Relaxed structures from a DFT study of AlMe2Cl adsorbed on GaN(10-10), with one OH on each top Ga and one H on each top N

They can include metastable forms and reference structures, such as a clean host or a free molecule. Learned potentials proposed many of the starting structures, and made any amorphous part.

A slab (AlC2ClGa48H30N48O12), relaxed in r2SCAN+rVV10 with the first 66 atoms held:
142
Lattice="10.8451 0 0 -4.9375 9.0948 0 0 0 35" pbc="T T F"
H 3.904 1.335 5
H 6.695 2.85 5.001
H -1.358 4.366 5.001
H 1.434 5.881 5.001
H 4.227 7.397 5
H -3.826 8.913 5
O 1.875 0.175 5.474
O 4.667 1.692 5.474
O 7.458 3.207 5.474
O -0.595 4.723 5.474
O 2.197 6.238 5.474
O 4.99 7.754 5.474
H 8.355 1.286 6.27
H 0.302 2.801 6.27
H 3.094 4.317 6.27
H 5.886 5.833 6.27
H -2.167 7.349 6.27
H 0.626 8.865 6.27
Ga 1.416 0.73 7.147
Ga 4.208 2.245 7.147
Ga 7 3.761 7.147
Ga -1.053 5.277 7.147
Ga 1.739 6.793 7.147
Ga 4.531 8.308 7.147
N 8.535 0.926 7.213
N 0.482 2.442 7.213
N 3.275 3.957 7.213
N 6.067 5.473 7.213
N -1.986 6.989 7.213
N 0.806 8.505 7.213
Ga 6.812 0.773 8.089
N 3.098 0.956 8.089
Ga -1.241 2.288 8.089
N 5.89 2.471 8.09
Ga 1.551 3.804 8.089
N -2.163 3.987 8.09
Ga 4.343 5.32 8.089
N 0.629 5.503 8.089
Ga -3.71 6.836 8.089
N 3.421 7.019 8.089
Ga -0.918 8.352 8.089
N -4.632 8.535 8.089
Ga 0.002 0.001 9.917
N 7.124 0.199 9.915
Ga 2.794 1.516 9.917
N -0.929 1.715 9.915
Ga 5.586 3.032 9.918
N 1.863 3.231 9.915
Ga -2.467 4.548 9.918
N 4.656 4.747 9.915
Ga 0.325 6.064 9.917
N -3.397 6.262 9.915
Ga 3.117 7.58 9.917
N -0.605 7.778 9.915
Ga 5.424 0.001 10.837
N 1.702 0.199 10.839
Ga 8.216 1.518 10.838
N 4.494 1.715 10.839
Ga 0.163 3.033 10.837
N 7.285 3.231 10.84
Ga 2.955 4.549 10.837
N -0.767 4.746 10.839
Ga 5.747 6.064 10.838
N 2.025 6.262 10.839
Ga -2.306 7.58 10.837
N 4.817 7.778 10.839
Ga 1.402 0.759 12.673
N 8.522 0.957 12.663
Ga 4.187 2.272 12.674
N 0.474 2.473 12.665
Ga 6.981 3.792 12.67
N 3.255 3.984 12.666
Ga -1.069 5.308 12.673
N 6.05 5.502 12.66
Ga 1.718 6.821 12.673
N -1.994 7.024 12.676
Ga 4.513 8.339 12.668
N 0.783 8.532 12.675
Ga 6.82 0.761 13.573
N 3.1 0.952 13.606
Ga -1.227 2.277 13.576
N 5.89 2.472 13.591
Ga 1.559 3.79 13.596
N -2.161 3.986 13.587
Ga 4.349 5.304 13.579
N 0.627 5.508 13.607
Ga 7.14 6.823 13.576
N 3.42 7.019 13.588
Ga -0.909 8.335 13.618
N -4.633 8.536 13.586
Ga -0.003 0.013 15.414
N 7.133 0.2 15.396
Ga 2.784 1.528 15.436
N -0.915 1.716 15.398
Ga 5.576 3.055 15.416
N 1.863 3.226 15.422
Ga -2.473 4.571 15.41
N 4.651 4.743 15.397
Ga 0.319 6.072 15.44
N 7.443 6.257 15.385
Ga 3.117 7.592 15.411
N -0.599 7.779 15.488
Ga 5.455 0.008 16.346
N 1.711 0.164 16.293
Ga 8.246 1.508 16.303
N 4.516 1.694 16.298
N 7.308 3.203 16.283
N -0.753 4.712 16.298
Ga 5.765 6.021 16.345
N 2.05 6.236 16.298
N 4.84 7.741 16.281
Ga 0.181 3.001 16.369
Ga 2.979 4.513 16.357
Ga -2.329 7.539 16.385
H 1.527 0.503 17.244
H 7.101 3.546 17.228
H -0.974 5.047 17.242
H 4.652 8.078 17.23
H 4.304 2.011 17.252
H 1.892 6.539 17.262
O 8.446 0.762 17.968
O 0.316 2.276 18.026
O 3.171 3.843 18.025
O 5.935 5.297 18.001
O -2.308 6.644 17.97
O 1.177 8.706 18.063
H 7.015 0.044 18.174
H 6.707 5.699 18.429
H 9.067 1.222 18.547
H 3.902 4.257 18.504
H 1.02 2.671 18.556
H -2.046 7.213 18.706
H 0.034 6.018 19.144
Cl 3.362 0.345 19.262
Al 0.398 8.524 19.74
C 0.254 6.592 20.052
H 1.202 6.207 20.444
H 6.4 1.619 20.566
H -0.515 6.317 20.78
C 6.365 0.587 20.927
H 7.401 0.248 21.037
H 5.941 0.621 21.934

A slab (AlC2ClGa48H30N48O12), relaxed in r2SCAN+rVV10 with the first 66 atoms held:
142
Lattice="10.8451 0 0 -4.9375 9.0948 0 0 0 35" pbc="T T F"
H 3.904 1.335 5
H 6.695 2.85 5.001
H -1.358 4.366 5.001
H 1.434 5.881 5.001
H 4.227 7.397 5
H -3.826 8.913 5
O 1.875 0.175 5.474
O 4.667 1.692 5.474
O 7.458 3.207 5.474
O -0.595 4.723 5.474
O 2.197 6.238 5.474
O 4.99 7.754 5.474
H 8.355 1.286 6.27
H 0.302 2.801 6.27
H 3.094 4.317 6.27
H 5.886 5.833 6.27
H -2.167 7.349 6.27
H 0.626 8.865 6.27
Ga 1.416 0.73 7.147
Ga 4.208 2.245 7.147
Ga 7 3.761 7.147
Ga -1.053 5.277 7.147
Ga 1.739 6.793 7.147
Ga 4.531 8.308 7.147
N 8.535 0.926 7.213
N 0.482 2.442 7.213
N 3.275 3.957 7.213
N 6.067 5.473 7.213
N -1.986 6.989 7.213
N 0.806 8.505 7.213
Ga 6.812 0.773 8.089
N 3.098 0.956 8.089
Ga -1.241 2.288 8.089
N 5.89 2.471 8.09
Ga 1.551 3.804 8.089
N -2.163 3.987 8.09
Ga 4.343 5.32 8.089
N 0.629 5.503 8.089
Ga -3.71 6.836 8.089
N 3.421 7.019 8.089
Ga -0.918 8.352 8.089
N -4.632 8.535 8.089
Ga 0.002 0.001 9.917
N 7.124 0.199 9.915
Ga 2.794 1.516 9.917
N -0.929 1.715 9.915
Ga 5.586 3.032 9.918
N 1.863 3.231 9.915
Ga -2.467 4.548 9.918
N 4.656 4.747 9.915
Ga 0.325 6.064 9.917
N -3.397 6.262 9.915
Ga 3.117 7.58 9.917
N -0.605 7.778 9.915
Ga 5.424 0.001 10.837
N 1.702 0.199 10.839
Ga 8.216 1.518 10.838
N 4.494 1.715 10.839
Ga 0.163 3.033 10.837
N 7.285 3.231 10.84
Ga 2.955 4.549 10.837
N -0.767 4.746 10.839
Ga 5.747 6.064 10.838
N 2.025 6.262 10.839
Ga -2.306 7.58 10.837
N 4.817 7.778 10.839
Ga 1.402 0.759 12.673
N 8.522 0.957 12.663
Ga 4.187 2.272 12.674
N 0.474 2.474 12.665
Ga 6.981 3.792 12.67
N 3.254 3.984 12.666
Ga -1.07 5.308 12.673
N 6.05 5.502 12.66
Ga 1.718 6.821 12.673
N -1.994 7.025 12.676
Ga 4.513 8.339 12.668
N 0.783 8.532 12.675
Ga 6.82 0.761 13.573
N 3.1 0.952 13.606
Ga -1.227 2.278 13.576
N 5.89 2.472 13.591
Ga 1.558 3.79 13.596
N -2.161 3.986 13.587
Ga 4.349 5.304 13.579
N 0.627 5.508 13.607
Ga 7.139 6.823 13.576
N 3.42 7.019 13.588
Ga -0.909 8.335 13.618
N -4.633 8.536 13.586
Ga -0.003 0.013 15.414
N 7.133 0.2 15.396
Ga 2.784 1.528 15.436
N -0.915 1.716 15.398
Ga 5.576 3.055 15.416
N 1.863 3.226 15.422
Ga -2.473 4.571 15.41
N 4.651 4.743 15.396
Ga 0.319 6.072 15.44
N 7.443 6.257 15.385
Ga 3.116 7.592 15.411
N -0.599 7.779 15.488
Ga 5.455 0.008 16.346
N 1.711 0.164 16.294
Ga 8.246 1.508 16.303
N 4.516 1.694 16.298
N 7.307 3.203 16.283
N -0.753 4.712 16.297
Ga 5.764 6.021 16.345
N 2.049 6.236 16.298
N 4.84 7.741 16.281
Ga 0.181 3.001 16.369
Ga 2.978 4.513 16.357
Ga -2.33 7.538 16.385
H 1.527 0.503 17.244
H 7.101 3.547 17.228
H -0.975 5.046 17.242
H 4.652 8.078 17.23
H 4.304 2.011 17.252
H 1.891 6.539 17.262
O 8.446 0.764 17.968
O 0.315 2.275 18.026
O 3.173 3.844 18.025
O 5.933 5.297 18.001
O -2.313 6.642 17.969
O 1.179 8.706 18.062
H 7.015 0.046 18.175
H 6.705 5.699 18.428
H 9.069 1.224 18.546
H 3.905 4.258 18.502
H 1.016 2.673 18.558
H -2.049 7.21 18.706
H 0.049 6.004 19.101
Cl 3.367 0.337 19.267
Al 0.399 8.504 19.735
C 0.25 6.567 20.02
H 1.192 6.178 20.425
H 6.409 1.581 20.599
H -0.531 6.28 20.731
C 6.372 0.542 20.94
H 7.407 0.197 21.04
H 5.951 0.558 21.949

A slab (AlC2ClGa48H30N48O12), relaxed in r2SCAN+rVV10 with the first 66 atoms held:
142
Lattice="10.8451 0 0 -4.9375 9.0948 0 0 0 35" pbc="T T F"
H 3.904 1.335 5
H 6.695 2.85 5.001
H -1.358 4.366 5.001
H 1.434 5.881 5.001
H 4.227 7.397 5
H -3.826 8.913 5
O 1.875 0.175 5.474
O 4.667 1.692 5.474
O 7.458 3.207 5.474
O -0.595 4.723 5.474
O 2.197 6.238 5.474
O 4.99 7.754 5.474
H 8.355 1.286 6.27
H 0.302 2.801 6.27
H 3.094 4.317 6.27
H 5.886 5.833 6.27
H -2.167 7.349 6.27
H 0.626 8.865 6.27
Ga 1.416 0.73 7.147
Ga 4.208 2.245 7.147
Ga 7 3.761 7.147
Ga -1.053 5.277 7.147
Ga 1.739 6.793 7.147
Ga 4.531 8.308 7.147
N 8.535 0.926 7.213
N 0.482 2.442 7.213
N 3.275 3.957 7.213
N 6.067 5.473 7.213
N -1.986 6.989 7.213
N 0.806 8.505 7.213
Ga 6.812 0.773 8.089
N 3.098 0.956 8.089
Ga -1.241 2.288 8.089
N 5.89 2.471 8.09
Ga 1.551 3.804 8.089
N -2.163 3.987 8.09
Ga 4.343 5.32 8.089
N 0.629 5.503 8.089
Ga -3.71 6.836 8.089
N 3.421 7.019 8.089
Ga -0.918 8.352 8.089
N -4.632 8.535 8.089
Ga 0.002 0.001 9.917
N 7.124 0.199 9.915
Ga 2.794 1.516 9.917
N -0.929 1.715 9.915
Ga 5.586 3.032 9.918
N 1.863 3.231 9.915
Ga -2.467 4.548 9.918
N 4.656 4.747 9.915
Ga 0.325 6.064 9.917
N -3.397 6.262 9.915
Ga 3.117 7.58 9.917
N -0.605 7.778 9.915
Ga 5.424 0.001 10.837
N 1.702 0.199 10.839
Ga 8.216 1.518 10.838
N 4.494 1.715 10.839
Ga 0.163 3.033 10.837
N 7.285 3.231 10.84
Ga 2.955 4.549 10.837
N -0.767 4.746 10.839
Ga 5.747 6.064 10.838
N 2.025 6.262 10.839
Ga -2.306 7.58 10.837
N 4.817 7.778 10.839
Ga 1.395 0.756 12.672
N 8.527 0.959 12.665
Ga 4.19 2.276 12.669
N 0.462 2.468 12.665
Ga 6.983 3.792 12.676
N 3.258 3.986 12.658
Ga -1.073 5.305 12.674
N 6.06 5.509 12.678
Ga 1.72 6.823 12.669
N -2.01 7.015 12.677
Ga 4.517 8.338 12.671
N 0.794 8.536 12.663
Ga 6.826 0.763 13.575
N 3.099 0.954 13.586
Ga -1.235 2.278 13.595
N 5.891 2.471 13.591
Ga 1.556 3.79 13.576
N -2.166 3.996 13.61
Ga 4.346 5.305 13.575
N 0.628 5.504 13.59
Ga -3.7 6.817 13.621
N 3.421 7.02 13.585
Ga -0.907 8.339 13.572
N -4.629 8.529 13.604
Ga 10.834 0.019 15.426
N 7.14 0.198 15.396
Ga 2.784 1.541 15.408
N 9.913 1.712 15.42
Ga 5.579 3.058 15.417
N 1.86 3.227 15.389
N 4.646 4.743 15.384
Ga 0.327 6.072 15.419
Ga 3.115 7.59 15.411
N -0.593 7.778 15.397
Ga -2.464 4.551 15.451
N -3.388 6.261 15.5
N 1.717 0.179 16.291
N 4.512 1.687 16.281
N 7.298 3.194 16.296
Ga 2.967 4.503 16.346
N -0.732 4.713 16.3
N 2.052 6.228 16.284
Ga -2.269 7.597 16.34
N 4.832 7.752 16.296
Ga 0.519 9.089 16.302
Ga 8.23 1.487 16.364
Ga 0.19 2.99 16.359
Ga 5.719 6.021 16.377
H 1.514 0.547 17.229
H 4.303 2.03 17.226
H 1.863 6.562 17.233
H 4.614 8.099 17.237
H 7.124 3.519 17.254
H -0.922 4.968 17.275
O 8.369 0.74 18.016
O 0.464 2.253 17.992
O 3.118 3.773 18.001
O 5.606 5.185 17.982
O 0.718 8.358 17.973
O -1.654 7.313 18.09
H -0.735 7.702 18.202
H 3.87 4.198 18.443
H 1.147 2.732 18.48
H 1.364 8.81 18.532
H 8.975 1.222 18.593
H 6.187 5.489 18.688
H 6.264 7.744 18.915
Cl -2.352 4.52 19.275
Al -2.298 6.703 19.707
C 6.75 7.496 19.867
H 6.022 6.922 20.448
H -3.976 8.453 20.389
H 0.055 6.662 20.731
C -0.907 7.102 21.013
H -0.748 8.178 21.134
H -1.151 6.707 22.003

The free adsorbate (AlC2ClH6), relaxed in r2SCAN+rVV10:
10
AlC2ClH6
Al -0.445 0.252 -0.295
C 0.813 1.451 0.561
H 0.924 2.388 0.012
H 1.801 1.003 0.684
H 0.458 1.716 1.562
C -0.363 -1.683 -0.305
H 0.539 -2.079 0.165
H -0.409 -2.07 -1.327
H -1.224 -2.109 0.219
Cl -2.093 1.131 -1.276
